Relaxed structures: Fm-3m Au(110) on P42/mnm RuIn3(101)

6 cells of Au(110) on 1 of RuIn3(101), with [1-1-1] along [010]; the film is strained by +0.3% and −1.6% in the plane and +1.0% along its normal. The learned potential PET-MAD placed the film on the substrate, for up to three pairs of terminations. DFT then relaxed up to 6 Å on each side of the interface, with the rest of the substrate held and the rest of the film rigid, and the same atoms of each slab alone.

The interface (Au48In60Ru20), relaxed in r2SCAN+rVV10:
128
Lattice="7.0078 0 0 0 10.1042 0 0 0 50.4" pbc="T T F"
In 3.627 2.985 7.234
In 6.034 0.995 7.466
In 4.432 6.129 7.544
Ru 2.442 4.935 8.835
Ru 1.068 0.02 8.901
In 2.286 7.779 9.049
In 1.055 2.72 9.071
In 6.978 5.747 9.238
In 3.545 0.642 9.399
In 5.998 8.731 9.821
In 4.604 3.759 10.07
Ru 5.908 1.491 10.349
Ru 4.612 6.532 10.308
In 1.095 0.244 11.517
In 2.352 5.332 11.476
In 0.009 3.194 12.028
In 3.521 8.262 11.975
In 4.592 1.061 12.557
In 5.92 6.113 12.557
Ru 1.091 4.87 13.75
Ru 2.413 9.923 13.75
In 2.416 2.571 14.125
In 1.088 7.623 14.125
In 0 0.575 14.536
In 3.504 5.627 14.536
In 5.92 3.632 14.946
In 4.592 8.684 14.946
Ru 4.595 1.332 15.322
Ru 5.917 6.384 15.322
In 2.416 0.089 16.514
In 1.088 5.141 16.514
In 3.504 3.005 17.06
In 0 8.057 17.06
In 5.92 0.869 17.606
In 4.592 5.921 17.606
Ru 2.413 4.679 18.798
Ru 1.091 9.731 18.798
In 1.088 2.379 19.174
In 2.416 7.431 19.174
In 3.504 0.383 19.584
In 0 5.435 19.584
In 4.592 3.44 19.995
In 5.92 8.492 19.995
Ru 5.917 1.14 20.37
Ru 4.595 6.192 20.37
In 2.416 4.95 21.563
In 1.088 10.002 21.563
In 0 2.814 22.108
In 3.504 7.866 22.108
In 4.592 0.678 22.654
In 5.92 5.73 22.654
Ru 1.091 4.487 23.847
Ru 2.413 9.539 23.847
In 2.416 2.187 24.222
In 1.088 7.239 24.222
In 0 0.192 24.633
In 3.504 5.244 24.633
In 5.92 3.248 25.043
In 4.592 8.3 25.043
Ru 4.595 0.948 25.419
Ru 5.917 6 25.419
In 1.092 4.766 26.614
In 2.408 9.822 26.581
In 3.495 2.619 27.177
In 0.001 7.662 27.171
In 5.974 0.512 27.662
In 4.598 5.541 27.705
Ru 2.411 4.32 28.906
Ru 1.103 9.367 28.855
In 2.423 7.064 29.257
In 1.142 1.994 29.358
In 3.596 9.952 29.52
In 6.96 4.862 29.664
In 4.446 2.982 30.208
In 6.011 8.032 30.154
Ru 5.961 0.688 30.394
Ru 4.632 5.749 30.436
In 2.253 5.062 31.597
In 1.274 9.725 31.572
Au 3.433 7.777 31.933
Au 3.766 0.813 32.128
Au 6.703 6.12 32.256
In 6.59 2.138 32.483
Au 4.648 4.352 32.894
Au 5.83 9.305 32.921
Au 2.182 2.789 33.164
Au 1.137 7.942 33.648
Au 4.871 7.069 34.297
Au 2.356 0.268 34.413
Au 0.037 4.009 34.434
Au 2.428 5.523 34.388
Au 4.735 2.06 34.574
Au 4.952 9.593 35.657
Au 0.131 1.254 35.804
Au 4.768 4.687 35.883
Au 0.161 6.442 35.857
Au 2.618 8.008 35.941
Au 2.423 2.953 35.974
Au 2.512 0.426 37.279
Au 0.119 3.847 37.329
Au 2.488 5.502 37.325
Au 4.895 7.21 37.345
Au 0.187 8.9 37.273
Au 4.847 2.086 37.375
Au 0.172 1.298 38.797
Au 2.507 2.982 38.797
Au 4.843 4.666 38.797
Au 0.172 6.35 38.797
Au 2.507 8.034 38.797
Au 4.843 9.718 38.797
Au 2.51 0.457 40.228
Au 4.846 2.141 40.228
Au 0.174 3.825 40.228
Au 2.51 5.509 40.228
Au 4.846 7.193 40.228
Au 0.174 8.877 40.228
Au 0.173 1.293 41.813
Au 2.509 2.977 41.813
Au 4.844 4.661 41.813
Au 0.173 6.345 41.813
Au 2.509 8.029 41.813
Au 4.844 9.713 41.813
Au 2.509 0.449 43.099
Au 4.845 2.133 43.099
Au 0.173 3.817 43.099
Au 2.509 5.502 43.099
Au 4.845 7.185 43.099
Au 0.173 8.87 43.099

The strained slab of Fm-3m Au(110) alone (Au48), relaxed in r2SCAN+rVV10:
48
Lattice="7.0078 0 0 0 10.1042 0 0 0 24" pbc="T T F"
Au 3.812 1.471 6.619
Au 6.42 2.529 6.902
Au 4.459 4.361 7.347
Au 1.31 0.643 7.383
Au 1.949 3.35 7.385
Au 5.787 9.864 7.547
Au 6.995 5.202 7.695
Au 3.252 8.956 7.684
Au 0.71 8.005 7.955
Au 2.54 5.899 8.527
Au 5.097 7.124 8.482
Au 4.745 2.107 9.079
Au 0.235 1.272 10.053
Au 2.388 3.059 10.178
Au 4.803 4.75 10.176
Au 0.201 6.356 10.242
Au 2.526 8.102 10.243
Au 4.878 9.66 10.22
Au 2.501 0.526 11.54
Au 0.122 3.824 11.568
Au 2.488 5.521 11.636
Au 4.866 7.217 11.632
Au 0.205 8.94 11.609
Au 4.843 2.166 11.731
Au 0.167 1.333 13.11
Au 2.502 3.017 13.11
Au 4.838 4.701 13.11
Au 0.167 6.385 13.11
Au 2.502 8.069 13.11
Au 4.838 9.753 13.11
Au 2.505 0.492 14.542
Au 4.841 2.176 14.542
Au 0.169 3.86 14.542
Au 2.505 5.544 14.542
Au 4.841 7.228 14.542
Au 0.169 8.912 14.542
Au 0.168 1.328 16.127
Au 2.504 3.012 16.127
Au 4.84 4.696 16.127
Au 0.168 6.38 16.127
Au 2.504 8.064 16.127
Au 4.84 9.748 16.127
Au 2.504 0.485 17.412
Au 4.84 2.169 17.412
Au 0.169 3.853 17.412
Au 2.504 5.537 17.412
Au 4.84 7.221 17.412
Au 0.169 8.905 17.412

The interface (Au48In60Ru20), relaxed in r2SCAN+rVV10:
128
Lattice="7.0078 0 0 0 10.1042 0 0 0 50.4" pbc="T T F"
In 0.521 5.521 6.993
In 3.33 3.024 7.164
In 4.677 5.917 7.769
Ru 2.346 5.065 8.853
Ru 1.107 0.075 9.131
In 0.914 2.752 9.145
In 2.379 7.863 9.168
In 3.615 0.75 9.348
In 0.014 5.859 9.896
In 5.93 8.829 9.927
In 4.563 3.729 10.111
Ru 5.925 1.487 10.481
Ru 4.558 6.549 10.469
In 1.149 0.253 11.673
In 2.434 5.311 11.66
In 3.513 8.288 12.133
In 7.007 3.179 12.186
In 4.592 1.061 12.722
In 5.92 6.113 12.722
Ru 1.091 4.87 13.914
Ru 2.413 9.923 13.914
In 2.416 2.571 14.29
In 1.088 7.623 14.29
In 0 0.575 14.7
In 3.504 5.627 14.7
In 5.92 3.632 15.111
In 4.592 8.684 15.111
Ru 4.595 1.332 15.486
Ru 5.917 6.384 15.486
In 2.416 0.089 16.679
In 1.088 5.141 16.679
In 3.504 3.005 17.224
In 0 8.057 17.224
In 5.92 0.869 17.77
In 4.592 5.921 17.77
Ru 2.413 4.679 18.962
Ru 1.091 9.731 18.962
In 1.088 2.379 19.338
In 2.416 7.431 19.338
In 3.504 0.383 19.748
In 0 5.435 19.748
In 4.592 3.44 20.159
In 5.92 8.492 20.159
Ru 5.917 1.14 20.535
Ru 4.595 6.192 20.535
In 2.416 4.95 21.727
In 1.088 10.002 21.727
In 0 2.814 22.273
In 3.504 7.866 22.273
In 4.592 0.678 22.818
In 5.92 5.73 22.818
Ru 1.091 4.487 24.011
Ru 2.413 9.539 24.011
In 2.416 2.187 24.386
In 1.088 7.239 24.386
In 0 0.192 24.797
In 3.504 5.244 24.797
In 5.92 3.248 25.207
In 4.592 8.3 25.207
Ru 4.595 0.948 25.583
Ru 5.917 6 25.583
In 2.408 9.819 26.732
In 1.085 4.722 26.809
In 0.096 7.64 27.247
In 3.485 2.602 27.372
In 5.961 0.508 27.811
In 4.571 5.553 27.926
Ru 1.078 9.34 28.979
Ru 2.395 4.273 29.105
In 2.421 7.046 29.616
In 1.098 1.924 29.688
In 3.498 9.951 29.66
In 6.956 4.86 29.93
In 6.155 7.901 30.046
In 4.542 2.969 30.373
Ru 5.866 0.541 30.516
Ru 4.64 5.804 30.739
In 2.266 4.732 31.764
Au 1.08 9.547 31.757
Au 3.703 0.868 32.229
In 4.785 8.466 32.408
Au 6.792 5.995 32.652
Au 2.319 7.358 32.739
In 6.536 1.497 32.895
Au 4.646 4.188 33.036
Au 2.014 2.602 33.422
Au 6.813 8.502 34.311
Au 2.152 10.016 34.367
Au 4.526 6.761 34.533
Au 2.014 5.239 34.558
Au 6.755 3.598 34.71
Au 4.419 1.827 34.766
Au 6.819 0.867 35.904
Au 4.476 9.34 35.923
Au 2.098 7.697 35.955
Au 4.379 4.389 36.051
Au 6.758 6.093 36.071
Au 2.062 2.634 36.199
Au 2.106 0.07 37.411
Au 4.449 1.752 37.546
Au 6.721 3.494 37.548
Au 2.079 5.212 37.485
Au 4.414 6.905 37.491
Au 6.771 8.571 37.489
Au 6.757 0.965 38.971
Au 2.085 2.649 38.971
Au 4.421 4.333 38.971
Au 6.757 6.017 38.971
Au 2.085 7.701 38.971
Au 4.421 9.385 38.971
Au 2.087 0.123 40.403
Au 4.423 1.808 40.403
Au 6.759 3.492 40.403
Au 2.087 5.176 40.403
Au 4.423 6.86 40.403
Au 6.759 8.544 40.403
Au 6.758 0.96 41.988
Au 2.086 2.644 41.988
Au 4.422 4.328 41.988
Au 6.758 6.012 41.988
Au 2.086 7.696 41.988
Au 4.422 9.38 41.988
Au 2.087 0.116 43.273
Au 4.423 1.8 43.273
Au 6.759 3.484 43.273
Au 2.087 5.168 43.273
Au 4.423 6.853 43.273
Au 6.759 8.537 43.273

The interface (Au48In60Ru20), relaxed in r2SCAN+rVV10:
128
Lattice="7.0078 0 0 0 10.1042 0 0 0 50.4" pbc="T T F"
In 3.357 6.282 7.201
In 4.979 9.198 7.403
In 5.728 3.962 7.579
Ru 4.493 1.638 7.921
Ru 5.852 6.692 7.893
In 1.038 5.576 8.937
In 2.539 0.407 9.041
In 3.231 3.423 9.313
In 0.18 8.453 9.35
In 5.95 1.221 9.964
In 4.596 6.292 10.09
Ru 2.381 5.044 11.238
Ru 1.103 10.091 11.213
In 1.066 2.76 11.584
In 2.394 7.805 11.601
In 3.517 0.776 12.013
In 6.991 5.804 12.01
In 4.562 3.777 12.355
In 5.931 8.844 12.376
Ru 5.917 1.524 12.777
Ru 4.595 6.576 12.777
In 1.088 0.281 13.97
In 2.416 5.333 13.97
In 0 3.197 14.515
In 3.504 8.249 14.515
In 4.592 1.061 15.061
In 5.92 6.113 15.061
Ru 1.091 4.87 16.254
Ru 2.413 9.923 16.254
In 2.416 2.571 16.629
In 1.088 7.623 16.629
In 0 0.575 17.04
In 3.504 5.627 17.04
In 5.92 3.632 17.45
In 4.592 8.684 17.45
Ru 4.595 1.332 17.826
Ru 5.917 6.384 17.826
In 2.416 0.089 19.018
In 1.088 5.141 19.018
In 3.504 3.005 19.564
In 0 8.057 19.564
In 5.92 0.869 20.11
In 4.592 5.921 20.11
Ru 2.413 4.679 21.302
Ru 1.091 9.731 21.302
In 1.088 2.379 21.678
In 2.416 7.431 21.678
In 3.504 0.383 22.088
In 0 5.435 22.088
In 4.592 3.44 22.498
In 5.92 8.492 22.498
Ru 5.917 1.14 22.874
Ru 4.595 6.192 22.874
In 2.416 4.95 24.067
In 1.088 10.002 24.067
In 0 2.814 24.612
In 3.504 7.866 24.612
In 4.592 0.678 25.158
In 5.92 5.73 25.158
Ru 1.091 4.487 26.35
Ru 2.413 9.539 26.35
In 2.422 2.2 26.75
In 1.069 7.265 26.789
In 7.005 0.197 27.07
In 3.531 5.248 27.051
In 5.941 3.254 27.533
In 4.587 8.293 27.564
Ru 4.588 0.944 27.872
Ru 5.935 6.011 27.969
In 1.168 4.763 29.05
In 2.366 9.876 29.121
In 3.79 2.637 29.719
In 7.007 7.516 29.932
In 5.817 0.255 30.062
In 4.349 5.76 30.117
In 1.137 2.017 31.213
Ru 2.501 4.26 31.287
Ru 0.922 9.519 31.414
In 3.196 8.112 31.611
Au 5.389 2.282 32.017
In 6.998 4.669 31.957
Au 5.292 9.551 32.721
Au 6.896 7.389 32.789
Au 2.964 0.816 32.869
Au 4.549 4.732 33.028
Au 2.235 6.124 33.279
Au 0.256 0.976 33.877
Au 2.011 3.364 33.975
Au 4.514 7.275 34.426
Au 1.972 8.795 34.357
Au 4.595 2.152 34.639
Au 6.794 5.343 34.66
Au 4.52 9.7 35.77
Au 2.178 1.225 35.917
Au 6.902 2.902 35.94
Au 4.398 4.658 35.943
Au 6.798 8.036 35.9
Au 2.129 6.355 36.025
Au 6.805 0.403 37.316
Au 4.496 2.077 37.421
Au 2.159 3.779 37.352
Au 6.817 5.453 37.435
Au 4.493 7.2 37.374
Au 2.151 8.88 37.362
Au 2.151 1.258 38.852
Au 6.823 2.942 38.852
Au 4.487 4.626 38.852
Au 2.151 6.31 38.852
Au 6.823 7.994 38.852
Au 4.487 9.678 38.852
Au 6.825 0.415 40.283
Au 4.489 2.099 40.283
Au 2.153 3.783 40.283
Au 6.825 5.467 40.283
Au 4.489 7.151 40.283
Au 2.153 8.835 40.283
Au 2.152 1.263 41.868
Au 6.824 2.947 41.868
Au 4.488 4.631 41.868
Au 2.152 6.315 41.868
Au 6.824 7.999 41.868
Au 4.488 9.683 41.868
Au 6.825 0.422 43.154
Au 4.489 2.106 43.154
Au 2.153 3.79 43.154
Au 6.825 5.474 43.154
Au 4.489 7.158 43.154
Au 2.153 8.842 43.154
